Relaxed structures: Os(0001) on N-ended Ta2N(−12−11) (ε-Fe2N structure)

The metal film is strained to fit the substrate, and the learned potential PET-MAD placed it. DFT then relaxed the substrate's upper half and the film's two nearest planes, with the rest of the film rigid.

The substrate's slab alone (12 N and 24 Ta atoms), relaxed in r2SCAN+rVV10:
36
Lattice="1.4244 7.0747 0 -7.2167 0 0 0 0 27.2261" pbc="T T F"
N -0.21 1.796 5.5
N -4.072 6.513 5.501
Ta 0.049 3.865 5.649
Ta -1.993 6.359 5.649
Ta -5.259 1.602 5.676
Ta -2.342 1.981 5.88
Ta -4.311 4.387 5.88
Ta 1.061 6.776 5.95
N -0.458 5.533 6.813
Ta -0.057 1.908 7.843
Ta -1.964 4.3 7.81
Ta -3.933 6.641 7.844
N -2.204 2.166 7.97
N -4.104 4.486 7.971
Ta -2.381 0.018 8.198
Ta -4.323 2.368 8.208
Ta -6.243 4.736 8.197
N -5.792 1.166 9.18
Ta -1.997 2.312 10.129
Ta -3.92 4.66 10.129
Ta 1.393 7.049 10.199
N -2.152 0.176 10.375
N -6.044 4.93 10.375
Ta -4.29 0.447 10.511
Ta -6.2 2.781 10.511
Ta -0.96 5.122 10.54
N -2.482 3.876 11.488
Ta -3.983 2.647 12.395
Ta -1.989 0.345 12.537
Ta -5.846 5.056 12.537
Ta -0.924 3.037 12.612
Ta -2.998 5.569 12.612
N -4.13 0.566 12.834
Ta -6.307 0.745 12.796
N -6.052 2.914 12.834
N 0.907 6.651 13.644

The strained film alone (32 Os atoms), relaxed in r2SCAN+rVV10:
32
Lattice="1.4244 7.0747 0 -7.2167 0 0 0 0 27.2261" pbc="T T F"
Os -5.181 0.152 15.619
Os -0.493 1.036 15.619
Os -3.021 1.92 15.619
Os -5.549 2.805 15.619
Os -0.861 3.689 15.619
Os -3.389 4.573 15.619
Os -5.917 5.458 15.619
Os -1.229 6.342 15.619
Os -2.045 0.728 17.718
Os -4.573 1.613 17.718
Os 0.115 2.497 17.718
Os -2.413 3.381 17.718
Os -4.941 4.266 17.718
Os -0.253 5.15 17.718
Os -2.781 6.034 17.718
Os -5.309 6.918 17.718
Os -5.181 0.154 19.873
Os -0.493 1.039 19.873
Os -3.021 1.923 19.873
Os -5.549 2.807 19.873
Os -0.861 3.692 19.873
Os -3.389 4.576 19.873
Os -5.917 5.46 19.873
Os -1.229 6.345 19.873
Os -2.056 0.744 22.028
Os -4.584 1.628 22.028
Os 0.105 2.512 22.028
Os -2.423 3.397 22.028
Os -4.952 4.281 22.028
Os -0.263 5.165 22.028
Os -2.791 6.05 22.028
Os -5.32 6.934 22.028
